Relaxed surfaces of Ag6SnF12 (R-3)

Miller indices refer to the conventional cell with roughly a = 10.0 Å, c = 9.6 Å. A slab's termination, or an adsorbate's site, needn't be the most stable one. Unless it was free, the lattice is the bulk crystal's, which may come from another functional.

A (0001) slab (18 Ag, 36 F and 3 Sn atoms, net moment 2 μB), relaxed in RPBE:
57
Lattice="10.3705 0 0 5.1853 8.9812 0 0 0 24.4059" pbc="T T F"
F 1.519 0.703 7.353
F 9.002 0.964 7.353
F 5.035 7.314 7.353
F 11.548 4.111 7.779
F 8.157 5.906 7.779
F 11.407 7.945 7.779
Ag 6.699 1.072 7.937
Ag 2.764 2.643 7.937
Ag 6.093 5.266 7.937
F 4.467 1.305 8.143
F 7.007 3.216 8.143
F 4.082 4.46 8.143
Ag 9.354 3.818 8.24
Ag 12.757 6.192 8.24
Ag 9 7.952 8.24
Sn 0 0 8.507
F 10.535 1.666 9.618
F 6.546 8.006 9.618
F 14.031 8.291 9.618
F 9.511 4.564 11.053
F 12.033 5.955 11.053
F 9.567 7.443 11.053
F 6.41 1.208 11.755
F 3.027 2.826 11.755
F 6.119 4.947 11.755
Ag 4.275 0.799 12.205
Ag 11.281 2.195 12.201
Ag 7.541 3.303 12.205
Ag 3.74 4.88 12.205
Sn 10.371 5.987 12.203
Ag 6.631 7.095 12.201
Ag 13.2 8.672 12.201
F 2.159 0.168 12.651
F 9.146 1.785 12.651
F 4.252 7.028 12.651
F 11.174 4.531 13.352
F 8.708 6.02 13.352
F 11.23 7.411 13.352
F 5.021 1.328 14.788
F 6.71 3.684 14.788
F 3.825 3.969 14.788
Sn 5.185 2.994 15.898
Ag 11.741 4.023 16.166
Ag 7.984 5.783 16.166
Ag 11.387 8.157 16.166
F 11.089 1.689 16.263
F 6.288 7.515 16.263
F 13.734 8.759 16.263
Ag 2.421 0.35 16.469
Ag 8.856 1.922 16.469
Ag 4.278 6.709 16.469
F 9.334 4.03 16.627
F 12.584 6.069 16.627
F 9.193 7.864 16.627
F 6.554 2.03 17.052
F 3.666 2.29 17.052
F 5.336 4.661 17.052

A (0001) slab with H added as an adsorbate (18 Ag, 36 F, 1 H and 3 Sn atoms, net moment 2.7 μB), relaxed in RPBE with the first 38 atoms held:
58
Lattice="10.3705 0 0 5.1853 8.9812 0 0 0 24.4059" pbc="T T F"
F 1.519 0.703 6.103
F 9.002 0.964 6.103
F 5.035 7.314 6.103
F 11.548 4.111 6.529
F 8.157 5.906 6.529
F 11.407 7.945 6.529
Ag 6.699 1.072 6.687
Ag 2.764 2.643 6.687
Ag 6.093 5.266 6.687
F 4.467 1.305 6.893
F 7.007 3.216 6.893
F 4.082 4.46 6.893
Ag 9.354 3.818 6.99
Ag 12.757 6.192 6.99
Ag 9 7.952 6.99
Sn 0 0 7.257
F 10.535 1.666 8.368
F 6.546 8.006 8.368
F 14.031 8.291 8.368
F 9.511 4.564 9.803
F 12.033 5.955 9.803
F 9.567 7.443 9.803
F 6.41 1.208 10.505
F 3.027 2.826 10.505
F 6.119 4.947 10.505
Ag 4.275 0.799 10.955
Ag 11.281 2.195 10.951
Ag 7.541 3.303 10.955
Ag 3.74 4.88 10.955
Sn 10.371 5.987 10.953
Ag 6.631 7.095 10.951
Ag 13.2 8.672 10.951
F 2.159 0.168 11.401
F 9.146 1.785 11.401
F 4.252 7.028 11.401
F 11.174 4.531 12.102
F 8.708 6.02 12.102
F 11.23 7.411 12.102
F 4.277 1.494 13.672
F 4.166 4.383 13.744
F 6.717 3.005 13.865
Ag 7.791 8.741 14.004
Ag 10.918 4.638 14.58
F 6.264 7.188 14.826
Sn 5.009 2.953 14.884
F 1.244 1.98 14.989
Ag 4.128 6.673 15.017
F 12.338 6.279 15.328
H 2.074 2.317 15.423
F 9.329 7.374 15.492
Ag 7.731 5.708 15.664
Ag 11.318 8.228 15.692
F 13.484 8.782 15.765
Ag 8.753 1.91 15.922
F 3.281 2.838 15.966
F 5.754 1.501 16.1
F 9.184 4.04 16.054
F 5.684 4.387 16.13

A (0001) slab with H added as an adsorbate (18 Ag, 36 F, 1 H and 3 Sn atoms, net moment 2.7 μB), relaxed in RPBE with the first 38 atoms held:
58
Lattice="10.3705 0 0 5.1853 8.9812 0 0 0 24.4059" pbc="T T F"
F 1.519 0.703 6.103
F 9.002 0.964 6.103
F 5.035 7.314 6.103
F 11.548 4.111 6.529
F 8.157 5.906 6.529
F 11.407 7.945 6.529
Ag 6.699 1.072 6.687
Ag 2.764 2.643 6.687
Ag 6.093 5.266 6.687
F 4.467 1.305 6.893
F 7.007 3.216 6.893
F 4.082 4.46 6.893
Ag 9.354 3.818 6.99
Ag 12.757 6.192 6.99
Ag 9 7.952 6.99
Sn 0 0 7.257
F 10.535 1.666 8.368
F 6.546 8.006 8.368
F 14.031 8.291 8.368
F 9.511 4.564 9.803
F 12.033 5.955 9.803
F 9.567 7.443 9.803
F 6.41 1.208 10.505
F 3.027 2.826 10.505
F 6.119 4.947 10.505
Ag 4.275 0.799 10.955
Ag 11.281 2.195 10.951
Ag 7.541 3.303 10.955
Ag 3.74 4.88 10.955
Sn 10.371 5.987 10.953
Ag 6.631 7.095 10.951
Ag 13.2 8.672 10.951
F 2.159 0.168 11.401
F 9.146 1.785 11.401
F 4.252 7.028 11.401
F 11.174 4.531 12.102
F 8.708 6.02 12.102
F 11.23 7.411 12.102
H 4.743 7.257 12.8
F 3.996 4.235 13.558
F 5.189 7.435 13.655
F 6.758 3.439 13.775
F 4.632 1.432 13.996
Ag 8.033 5.435 14.583
Sn 5.064 3.183 14.875
F 8.793 7.55 15.244
Ag 10.977 8.069 15.236
Ag 2.183 0.209 15.279
F 13.113 8.669 15.531
F 10.963 1.643 15.595
Ag 8.541 1.784 15.731
Ag 3.775 6.537 15.656
Ag 11.544 3.782 15.77
F 9.308 3.854 15.836
F 5.526 4.941 15.816
F 11.865 5.904 15.851
F 3.393 3.042 16.039
F 6.16 2.18 16.232

A (0001) slab with H added as an adsorbate (18 Ag, 36 F, 1 H and 3 Sn atoms, net moment 1.4 μB), relaxed in RPBE with the first 38 atoms held:
58
Lattice="10.3705 0 0 5.1853 8.9812 0 0 0 24.4059" pbc="T T F"
F 1.519 0.703 6.103
F 9.002 0.964 6.103
F 5.035 7.314 6.103
F 11.548 4.111 6.529
F 8.157 5.906 6.529
F 11.407 7.945 6.529
Ag 6.699 1.072 6.687
Ag 2.764 2.643 6.687
Ag 6.093 5.266 6.687
F 4.467 1.305 6.893
F 7.007 3.216 6.893
F 4.082 4.46 6.893
Ag 9.354 3.818 6.99
Ag 12.757 6.192 6.99
Ag 9 7.952 6.99
Sn 0 0 7.257
F 10.535 1.666 8.368
F 6.546 8.006 8.368
F 14.031 8.291 8.368
F 9.511 4.564 9.803
F 12.033 5.955 9.803
F 9.567 7.443 9.803
F 6.41 1.208 10.505
F 3.027 2.826 10.505
F 6.119 4.947 10.505
Ag 4.275 0.799 10.955
Ag 11.281 2.195 10.951
Ag 7.541 3.303 10.955
Ag 3.74 4.88 10.955
Sn 10.371 5.987 10.953
Ag 6.631 7.095 10.951
Ag 13.2 8.672 10.951
F 2.159 0.168 11.401
F 9.146 1.785 11.401
F 4.252 7.028 11.401
F 11.174 4.531 12.102
F 8.708 6.02 12.102
F 11.23 7.411 12.102
F 4.723 1.212 13.803
F 6.824 3.168 13.754
F 4.087 4.061 13.852
F 11.421 2.174 14.023
Ag 1.384 0.089 14.168
F 6.538 6.943 14.51
H 9.701 8.933 14.518
Ag 8.218 5.477 14.776
Ag 12.067 4.072 14.93
Sn 5.26 2.83 14.969
F 9.6 8.118 15.065
Ag 9.149 1.938 15.313
Ag 4.514 6.437 15.43
F 14.253 8.729 15.39
F 9.768 4.07 15.495
F 12.716 5.959 15.884
F 6.471 1.58 16.033
Ag 11.961 8.148 15.966
F 3.688 2.48 16.119
F 5.828 4.425 16.071

A (0001) slab with C added as an adsorbate (18 Ag, 1 C, 36 F and 3 Sn atoms, net moment 1.7 μB), relaxed in RPBE with the first 38 atoms held:
58
Lattice="10.3705 0 0 5.1853 8.9812 0 0 0 24.4059" pbc="T T F"
F 1.519 0.703 6.103
F 9.002 0.964 6.103
F 5.035 7.314 6.103
F 11.548 4.111 6.529
F 8.157 5.906 6.529
F 11.407 7.945 6.529
Ag 6.699 1.072 6.687
Ag 2.764 2.643 6.687
Ag 6.093 5.266 6.687
F 4.467 1.305 6.893
F 7.007 3.216 6.893
F 4.082 4.46 6.893
Ag 9.354 3.818 6.99
Ag 12.757 6.192 6.99
Ag 9 7.952 6.99
Sn 0 0 7.257
F 10.535 1.666 8.368
F 6.546 8.006 8.368
F 14.031 8.291 8.368
F 9.511 4.564 9.803
F 12.033 5.955 9.803
F 9.567 7.443 9.803
F 6.41 1.208 10.505
F 3.027 2.826 10.505
F 6.119 4.947 10.505
Ag 4.275 0.799 10.955
Ag 11.281 2.195 10.951
Ag 7.541 3.303 10.955
Ag 3.74 4.88 10.955
Sn 10.371 5.987 10.953
Ag 6.631 7.095 10.951
Ag 13.2 8.672 10.951
F 2.159 0.168 11.401
F 9.146 1.785 11.401
F 4.252 7.028 11.401
F 11.174 4.531 12.102
F 8.708 6.02 12.102
F 11.23 7.411 12.102
F 5.276 1.45 13.814
F 6.613 3.955 13.922
F 3.633 3.801 13.978
F 6.555 7.1 14.592
F 8.414 0.04 14.824
F 11.186 1.975 14.82
Ag 11.691 4.132 14.77
Ag 8.217 5.57 14.759
Ag 11.409 8.282 14.865
Ag 4.298 6.788 14.979
Ag 2.447 0.169 15.104
Ag 8.929 2.158 15.148
Sn 5.175 3.023 15.066
F 12.403 6.101 15.221
F 9.353 7.376 15.318
C 9.624 4.164 15.486
F 6.788 2.294 16.098
F 3.857 1.973 16.153
F 5.115 4.636 16.226
F 9.706 4.361 16.788

A (0001) slab with N added as an adsorbate (18 Ag, 36 F, 1 N and 3 Sn atoms, net moment 2.6 μB), relaxed in RPBE with the first 38 atoms held:
58
Lattice="10.3705 0 0 5.1853 8.9812 0 0 0 24.4059" pbc="T T F"
F 1.519 0.703 6.103
F 9.002 0.964 6.103
F 5.035 7.314 6.103
F 11.548 4.111 6.529
F 8.157 5.906 6.529
F 11.407 7.945 6.529
Ag 6.699 1.072 6.687
Ag 2.764 2.643 6.687
Ag 6.093 5.266 6.687
F 4.467 1.305 6.893
F 7.007 3.216 6.893
F 4.082 4.46 6.893
Ag 9.354 3.818 6.99
Ag 12.757 6.192 6.99
Ag 9 7.952 6.99
Sn 0 0 7.257
F 10.535 1.666 8.368
F 6.546 8.006 8.368
F 14.031 8.291 8.368
F 9.511 4.564 9.803
F 12.033 5.955 9.803
F 9.567 7.443 9.803
F 6.41 1.208 10.505
F 3.027 2.826 10.505
F 6.119 4.947 10.505
Ag 4.275 0.799 10.955
Ag 11.281 2.195 10.951
Ag 7.541 3.303 10.955
Ag 3.74 4.88 10.955
Sn 10.371 5.987 10.953
Ag 6.631 7.095 10.951
Ag 13.2 8.672 10.951
F 2.159 0.168 11.401
F 9.146 1.785 11.401
F 4.252 7.028 11.401
F 11.174 4.531 12.102
F 8.708 6.02 12.102
F 11.23 7.411 12.102
F 3.841 3.655 13.913
F 5.309 1.211 14.028
F 6.701 3.834 14.041
F 6.468 7.176 14.735
F 13.33 8.724 14.66
Ag 8.048 5.669 14.81
Ag 11.223 8.087 14.829
F 1.041 1.665 14.854
Ag 11.882 3.905 14.893
Ag 8.974 1.866 15.043
Ag 2.592 0.127 15.149
Ag 4.175 6.694 15.075
Sn 5.246 2.932 15.172
F 9.531 4.167 15.201
F 12.169 6.121 15.237
N 9.234 7.453 15.403
F 3.799 1.972 16.207
F 5.076 4.627 16.224
F 6.703 2.162 16.287
F 9.367 7.326 16.795

A (0001) slab with N added as an adsorbate (18 Ag, 36 F, 1 N and 3 Sn atoms, net moment 2.7 μB), relaxed in RPBE with the first 38 atoms held:
58
Lattice="10.3705 0 0 5.1853 8.9812 0 0 0 24.4059" pbc="T T F"
F 1.519 0.703 6.103
F 9.002 0.964 6.103
F 5.035 7.314 6.103
F 11.548 4.111 6.529
F 8.157 5.906 6.529
F 11.407 7.945 6.529
Ag 6.699 1.072 6.687
Ag 2.764 2.643 6.687
Ag 6.093 5.266 6.687
F 4.467 1.305 6.893
F 7.007 3.216 6.893
F 4.082 4.46 6.893
Ag 9.354 3.818 6.99
Ag 12.757 6.192 6.99
Ag 9 7.952 6.99
Sn 0 0 7.257
F 10.535 1.666 8.368
F 6.546 8.006 8.368
F 14.031 8.291 8.368
F 9.511 4.564 9.803
F 12.033 5.955 9.803
F 9.567 7.443 9.803
F 6.41 1.208 10.505
F 3.027 2.826 10.505
F 6.119 4.947 10.505
Ag 4.275 0.799 10.955
Ag 11.281 2.195 10.951
Ag 7.541 3.303 10.955
Ag 3.74 4.88 10.955
Sn 10.371 5.987 10.953
Ag 6.631 7.095 10.951
Ag 13.2 8.672 10.951
F 2.159 0.168 11.401
F 9.146 1.785 11.401
F 4.252 7.028 11.401
F 11.174 4.531 12.102
F 8.708 6.02 12.102
F 11.23 7.411 12.102
F 3.652 3.67 13.686
F 6.552 3.715 13.877
F 5.169 1.246 14.313
F 6.621 7.35 14.383
Ag 11.766 3.768 14.533
Ag 8.133 5.783 14.734
Ag 4.472 7.369 14.983
F 10.856 1.536 15.146
Sn 5.047 3.149 15.078
F 9.627 4.28 15.323
Ag 2.266 0.348 15.444
F 13.208 8.866 15.424
Ag 8.707 2.168 15.566
Ag 11.103 8.507 15.766
F 4.898 4.989 15.857
F 9.059 7.881 15.881
F 3.501 2.46 16.182
F 6.432 2.539 16.425
F 12.468 6.319 17.128
N 11.508 7.226 17.41

A (02-21) slab (18 Ag, 36 F and 3 Sn atoms, net moment 5.9 μB), relaxed in r2SCAN:
57
Lattice="8.7383 0 0 -2.9013 8.2426 0 0 0 27.5052" pbc="T T F"
F 3.709 1.655 7.428
Ag 5.252 0.308 8.118
F 0.704 1.505 8.475
F 4.483 7.765 8.493
Ag 2.602 2.648 8.842
F -1.467 7.055 8.936
F 4.171 4.085 9.334
F 1.86 6.701 9.396
Sn 0.119 0.048 9.678
Ag 0.081 5.69 10.13
F 4.345 1.311 10.152
Ag 5.821 2.865 10.316
F 1.506 3.764 10.252
F 7.592 1.287 10.621
Ag 3.342 5.626 10.644
F -1.388 4.263 10.925
F 1.472 0.729 10.982
F 5.458 6.924 11.032
Ag 0.735 8.197 11.639
Ag 0.494 2.802 12.051
F 4.516 4.344 12.223
F 2.702 7.008 12.223
Ag -1.693 5.697 12.689
F 5.509 1.814 12.755
F 2.782 2.213 12.996
Ag 7.117 0.123 13.096
F -0.028 7.335 13.47
F 0.274 4.516 13.614
Sn 4.369 3.094 13.753
F -0.274 1.672 13.891
F 5.865 7.096 14.035
Ag 1.621 6.065 14.41
F 5.956 3.975 14.509
Ag 1.693 0.491 14.816
F 3.229 4.374 14.75
F 4.222 1.844 15.282
F 3.135 7.423 15.283
Ag -0.494 3.386 15.454
Ag 5.102 6.234 15.867
F -1.472 5.459 16.523
F 0.378 7.506 16.473
F 1.388 1.925 16.58
Ag 5.396 0.562 16.862
F 1.146 4.901 16.885
Ag 2.918 3.323 17.19
F 7.232 2.424 17.254
Ag -0.081 0.498 17.375
F 4.393 4.877 17.353
Sn -0.119 6.14 17.827
F 3.977 7.73 18.109
F 4.567 2.103 18.172
F -1.435 7.375 18.569
Ag 6.137 3.54 18.663
F -0.704 4.683 19.031
F 1.354 6.666 19.013
Ag 3.486 5.88 19.387
F 5.029 4.533 20.077

A (31-42) slab (30 Ag, 60 F and 5 Sn atoms, net moment 10 μB), relaxed in r2SCAN with the first 39 atoms held:
95
Lattice="6.6777 0 0 -2.8362 19.8162 0 0 0 27.0123" pbc="T T F"
Sn 0.96 11.389 11.334
F 3.509 3.656 11.519
F 1.795 17.861 11.545
Ag 4.529 9.267 11.599
F -0.974 11.742 11.559
F 1.401 13.301 11.591
F -1.081 15.373 11.576
Ag 4.334 5.619 12.08
Ag 1.053 7.297 12.078
F 0.123 1.878 12.227
F 5.595 7.324 12.613
Ag 4.664 1.906 12.762
Ag 1.383 3.583 12.76
F 1.48 15.718 13.249
Ag -1.648 19.751 13.241
F 2.208 5.547 13.32
F 1.086 11.158 13.295
F 3.962 13.645 13.264
F 3.855 17.277 13.281
Sn 1.921 17.63 13.506
F 2.716 1.798 13.748
F 5.592 4.285 13.717
F 4.47 9.897 13.692
F -0.013 17.983 13.732
Ag -1.188 15.508 13.771
F 2.361 19.542 13.763
Ag -1.383 11.86 14.253
Ag 2.013 13.537 14.251
F 1.083 8.119 14.399
F -0.123 13.565 14.786
Ag -1.053 8.147 14.934
Ag 2.344 9.824 14.932
F 1.081 0.07 15.437
F 5.277 2.143 15.421
Ag 2.148 6.176 15.413
F 0.974 3.701 15.453
F 3.168 11.788 15.493
F 2.046 17.399 15.467
Sn 5.717 4.055 15.679
F -0.202 5.688 7.3
F 2.125 9.064 7.972
Ag 0.031 9.121 8.576
Ag 3.186 10.816 8.562
F 6.195 3.201 8.818
F 1.931 4.784 8.938
Ag 3.084 7.162 8.919
Sn -0.006 5.129 9.122
F 4.051 12.612 9.103
F 2.169 1.355 9.248
Ag 3.673 3.069 9.303
F 4.67 9.191 9.329
F 4.714 5.456 9.423
F 0.901 11.534 9.374
F 0.461 6.994 9.684
F -0.187 17.165 9.689
Ag 0.183 1.258 9.88
Ag 0.43 19.251 10.051
F 2.922 15.402 10.25
F 4.804 1.037 10.322
Ag -2.415 17.143 10.593
Ag 0.845 15.484 10.682
Ag 4.053 13.491 11.03
F -1.936 19.283 10.989
F 0.067 4.739 11.071
F 0.498 9.471 11.155
F 2.893 11.011 11.211
F 3.052 7.424 11.285
F 3.626 8.019 15.727
F 3.784 4.433 15.801
F -0.498 5.973 15.858
F -0.067 10.705 15.942
Ag 2.625 1.953 15.982
F -0.9 15.977 16.023
Ag 2.996 19.776 16.33
Ag -0.421 18.117 16.42
F 1.873 14.407 16.691
F 3.756 0.041 16.762
Ag 3.411 16.008 16.962
Ag -0.183 14.185 17.132
F -0.461 8.449 17.329
F 4.029 18.095 17.323
F 5.776 3.909 17.638
F 1.963 9.988 17.589
F 2.008 6.252 17.683
Ag 3.005 12.374 17.709
F 4.509 14.088 17.764
F 2.626 2.832 17.909
Sn 0.006 10.314 17.891
Ag 3.594 8.282 18.093
F 4.747 10.659 18.074
F 0.483 12.242 18.194
Ag -0.031 6.323 18.436
Ag 3.491 4.627 18.451
F 4.553 6.38 19.04
F 0.202 9.755 19.712

A (10-11) slab (12 Ag, 24 F and 2 Sn atoms, net moment 4 μB), relaxed in r2SCAN:
38
Lattice="6.6777 0 0 -0.9604 6.6083 0 0 0 26.3495" pbc="T T F"
F 5.747 3.012 7.332
Ag 1.042 2.369 7.472
F 3.014 1.557 7.586
Ag 2.063 6.049 8.022
F -0.487 6.554 8.06
F 2.169 4.009 8.694
Ag 4.411 2.799 8.922
F 4.747 0.138 9.594
F 0.137 1.915 9.974
F 5.551 4.573 10.026
Sn 5.712 6.552 9.969
F 0.948 6.342 10.428
F 3.519 2.535 10.875
Ag 1.449 3.802 10.858
F 5.244 6.561 11.892
Ag 3.601 0.6 11.979
Ag 4.693 4.068 12.52
F 2.748 5.028 12.512
F 0.131 3.521 12.653
F 4.626 1.977 13.697
F 2.009 0.47 13.837
Ag 0.064 1.43 13.829
Ag 1.156 4.898 14.37
F 5.23 5.545 14.457
Ag 3.308 1.696 15.491
F 1.238 2.964 15.475
F 2.848 5.764 15.922
F 5.884 0.925 16.323
F 4.62 3.584 16.376
Sn 4.762 5.555 16.38
F 0.01 5.36 16.756
Ag 0.346 2.699 17.427
F 2.587 1.489 17.655
F 4.283 5.552 18.289
Ag 1.734 6.057 18.327
F 1.743 3.942 18.764
Ag 3.715 3.129 18.878
F 5.687 2.486 19.017

A (01-11) slab (30 Ag, 60 F and 5 Sn atoms, net moment 10 μB), relaxed in r2SCAN:
95
Lattice="10.1 0 0 -5.05 13.1074 0 0 0 26.8485" pbc="T T F"
F -3.26 8.665 7.213
F -1.657 6.212 7.804
F 1.133 2.093 8.061
F 1.345 5.98 8.052
Ag 6.358 6.989 8.33
Ag -2.166 9.94 8.467
Ag -0.829 2.265 8.73
F 4.33 7.531 8.921
F -0.134 8.349 8.862
Sn -0.206 6.391 9.141
F 5.742 5.288 9.412
Ag 2.625 1.75 9.485
F 7.351 2.473 9.607
F -0.438 4.472 9.628
Ag 3.334 5.672 9.608
F 3.791 13.075 9.808
F -1.171 11.042 9.957
F 6.515 9.049 10.089
F -3.493 12.622 10.165
F -1.7 6.716 10.431
Ag 4.444 9.055 10.581
Ag 6.548 0.778 10.736
F 2.726 3.816 10.654
F 1.068 6.552 10.669
F 4.196 1.094 10.788
Ag 7.195 4.439 10.818
Ag 0.431 9.759 10.796
F 0.378 1.835 11.053
Sn 5.069 13.015 11.312
F 2.487 9.27 11.431
Ag -2.153 8.682 11.7
F 4.71 11.1 11.662
F 1.03 11.955 11.677
Ag 0.78 4.086 11.839
F 3.914 6.727 11.817
Ag -1.446 12.342 11.883
F 6.109 2.729 12.254
F -1.406 3.953 12.434
F 6.613 6.109 12.431
F 8.571 0.308 12.486
Ag 3.938 2.874 12.597
Ag 1.472 7.737 12.819
F 5.609 8.63 12.93
F -3.834 13.009 12.904
F -2.031 10.586 13.074
Ag 2.463 11.24 13.145
F -0.887 7.93 13.295
Sn 5.05 6.793 13.424
F 0.887 5.656 13.553
Ag 7.637 2.345 13.704
F 2.031 2.999 13.775
F 3.834 0.577 13.944
F 4.491 4.956 13.919
Ag -1.472 5.849 14.029
Ag -3.938 10.712 14.252
F 6.579 0.17 14.363
F 3.487 7.476 14.417
F 1.406 9.632 14.415
F 3.991 10.856 14.595
Ag 1.446 1.244 14.965
F 6.186 6.858 15.031
Ag -0.78 9.499 15.009
Ag 2.153 4.904 15.148
F 9.07 1.63 15.171
F 5.39 2.485 15.186
F 7.613 4.315 15.417
Sn 5.031 0.57 15.537
F -0.378 11.75 15.795
Ag 2.905 9.146 16.03
Ag -0.431 3.827 16.052
F -4.196 12.491 16.06
Ag 3.552 12.807 16.113
F -1.068 7.033 16.18
F -2.726 9.769 16.194
Ag 5.656 4.53 16.268
F 1.7 6.87 16.417
F 3.493 0.963 16.683
F 3.585 4.537 16.759
F 1.171 2.543 16.891
F 6.309 0.51 17.04
Ag 6.766 7.913 17.24
F 0.438 9.114 17.221
F 2.749 11.112 17.241
F 4.358 8.297 17.437
Ag -2.625 11.835 17.363
Sn 0.206 7.194 17.708
F 5.77 6.055 17.927
F 0.134 5.236 17.987
Ag 0.829 11.32 18.118
Ag 2.166 3.645 18.382
Ag 3.742 6.596 18.519
F -1.345 7.605 18.796
F -1.133 11.492 18.788
F 1.657 7.373 19.045
F 3.26 4.92 19.636

A (2-1-13) slab (24 Ag, 48 F and 4 Sn atoms, net moment 8 μB), relaxed in r2SCAN:
76
Lattice="6.6777 0 0 0.9604 15.7381 0 0 0 28.0784" pbc="T T F"
F 3.883 5.561 7.371
Ag 3.099 3.877 8.31
F 0.81 4.912 8.5
Ag 3.867 7.329 8.509
F 1.337 7.715 8.98
F 2.083 2.224 9.191
Ag 6.653 2.656 9.475
F 4.611 3.179 9.897
F 3.799 8.939 9.911
F 5.608 6.513 9.959
F 4.191 15.192 10.023
Sn 0.858 6.124 10.05
F 2.779 5.706 10.266
Ag 1.877 9.56 10.622
Ag 3.295 13.48 10.855
Ag 3.145 1.286 10.976
F 6.537 10.117 11.148
F 7.476 14.448 11.124
F 0.409 4.59 11.226
F 2.138 11.725 11.388
F 0.469 1.486 11.531
F 0.939 7.328 11.626
Ag 4.5 4.678 11.658
Ag 5.239 8.492 11.789
Ag 6.702 12.247 11.983
F 2.978 2.896 12.366
F 4.72 0.458 12.516
F 4.395 6.668 12.719
F 4.684 12.689 12.715
Sn 7.599 15.684 12.651
F 3.121 9.229 12.782
F 2.839 15.241 12.812
Ag 1.047 3.527 13.341
F 5.517 3.95 13.703
Ag 2.33 7.432 13.657
Ag 3.097 11.211 13.743
F 7.061 14.164 13.803
F 6.599 8.574 13.861
F 0.079 1.148 14.218
F 7.255 11.297 14.275
Ag 4.542 14.25 14.336
Ag 4.347 2.29 14.421
F 1.161 5.773 14.375
Ag 5.631 6.196 14.738
F 3.556 0.493 15.296
F 4.8 10.22 15.266
F 2.282 3.054 15.359
Sn 6.716 9.777 15.428
F 2.954 12.771 15.364
F 1.957 9.264 15.562
F 3.699 6.826 15.712
Ag 0.936 13.214 16.096
Ag 1.439 1.231 16.289
Ag 2.177 5.044 16.421
F 5.739 2.395 16.452
F 6.209 8.237 16.547
F 5.5 13.735 16.69
F 6.269 5.133 16.852
F 1.101 15.344 16.93
F 6.839 11.013 16.954
Ag 3.532 8.437 17.102
Ag 4.343 11.981 17.223
Ag 4.801 0.163 17.457
F 3.899 4.017 17.812
Sn 5.819 3.598 18.028
F 1.07 3.21 18.119
F 3.447 10.268 18.055
F 2.878 0.783 18.167
F 2.067 6.544 18.181
Ag 6.702 7.067 18.604
F 4.595 7.499 18.888
F 5.34 2.008 19.099
Ag 2.811 2.393 19.57
F 5.868 4.81 19.579
Ag 3.578 5.845 19.768
F 2.795 4.161 20.707

A (11-23) slab (24 Ag, 48 F and 4 Sn atoms, net moment 8 μB), relaxed in r2SCAN:
76
Lattice="6.6777 0 0 -0.9604 15.7381 0 0 0 26.8425" pbc="T T F"
F 2.12 13.757 7.351
Ag 3.002 0.1 7.469
F 0.478 0.608 7.658
F 2.965 2.202 7.858
Ag 1.022 3.08 8.069
F 5.725 3.75 8.15
F 5.59 13.763 8.776
Ag 1.326 12.788 9.033
F 4.727 0.203 9.13
Sn 5.689 15.623 9.421
Ag 4.393 2.934 9.536
F 2.157 4.223 9.763
F 0.928 15.345 9.818
Ag 1.998 6.358 10.082
F 0.059 1.724 10.156
F 6.15 6.901 10.326
F 0.205 11.587 10.433
F 1.902 8.466 10.574
Ag 4.754 12.366 10.652
Ag -0.033 9.337 10.837
F 4.626 10.078 10.951
F 2.719 13.138 10.963
F 3.525 1.948 11.24
F 5.494 4.227 11.231
F 5.211 14.907 11.214
Ag 2.656 15.416 11.525
Ag 1.435 3.119 11.668
F 3.751 6.399 11.752
Sn 5.666 6.031 12.029
Ag 3.354 9.006 12.326
F 0.891 5.618 12.365
Ag 1.2 12.37 12.658
F 5.843 7.841 12.841
F 1.259 10.198 12.87
F 5.305 12.787 13.065
F 1.048 14.52 13.136
F 0.124 2.1 13.194
Ag 4.687 2.632 13.296
Ag -0.89 15.415 13.546
F 4.633 0.208 13.649
F 2.748 3.527 13.706
F 5.169 5.259 13.778
F 2.538 7.849 13.973
F 4.632 10.206 14.002
Ag 2.596 5.677 14.185
Ag 0.442 9.041 14.517
F 2.906 12.429 14.478
Sn 4.809 12.015 14.813
F 0.046 11.648 15.09
Ag 2.361 14.927 15.174
Ag 1.141 2.631 15.317
F 1.232 0.361 15.602
F 5.263 3.14 15.628
F 4.98 13.82 15.611
F 1.077 4.909 15.88
F 5.849 7.968 15.892
Ag 3.83 8.71 16.006
Ag 5.721 5.681 16.191
F 1.895 9.581 16.269
F 3.592 6.459 16.41
F 4.324 11.145 16.517
F 4.698 0.584 16.686
Ag 1.798 11.689 16.76
F 2.868 2.702 17.024
F 1.639 13.824 17.079
Ag -0.597 15.113 17.306
Sn 4.785 2.424 17.421
F 0.03 2.105 17.713
Ag 2.471 5.259 17.809
F 4.885 4.284 18.067
F 4.75 14.297 18.693
Ag 2.774 14.966 18.773
F 1.792 0.106 18.984
F 4.279 1.701 19.184
Ag 1.754 2.209 19.374
F 1.677 4.29 19.492
